Relaxed surfaces of Ba3SrSi8O8N8 (P1)

Miller indices refer to the conventional cell with roughly a = 4.9 Å, b = 5.5 Å, c = 14.5 Å, alpha = 89.0°, beta = 90.0°, gamma = 90.0°. A slab's termination, or an adsorbate's site, needn't be the most stable one. Unless it was free, the lattice is the bulk crystal's, which may come from another functional.

A (001) slab (3 Ba, 8 N, 8 O, 8 Si and 1 Sr atoms), relaxed in r2SCAN with the first 6 atoms held:
28
Lattice="4.8049 0 0 -0.0023 5.5022 0 0 0 29.3661" pbc="T T F"
O 0.106 2.263 13.351
O 2.515 5.261 13.44
Sr 2.489 2.857 14.221
Ba 0.189 0.27 15.098
O 0.368 3.314 15.935
O 2.642 1.095 15.989
Ba 2.486 0.107 8.232
O 2.518 2.585 8.832
O 0.091 5.052 8.91
Si 2.269 2.892 10.383
Si 4.692 4.595 10.448
N 0.595 3.056 10.788
N 2.979 4.463 10.788
N 0.593 0.294 11.497
N 2.974 1.704 11.484
Si 4.688 1.857 11.807
Si 2.275 0.133 11.892
Si 0.09 3.067 17.498
Si 2.483 1.406 17.564
N 3.218 2.947 17.891
N 0.798 1.54 17.978
N 3.219 0.176 18.529
N 0.792 4.279 18.557
Si 2.5 4.154 18.913
Si 0.072 0.325 19.004
O 2.694 3.713 20.457
O 0.277 0.584 20.57
Ba 0.283 3.103 21.113
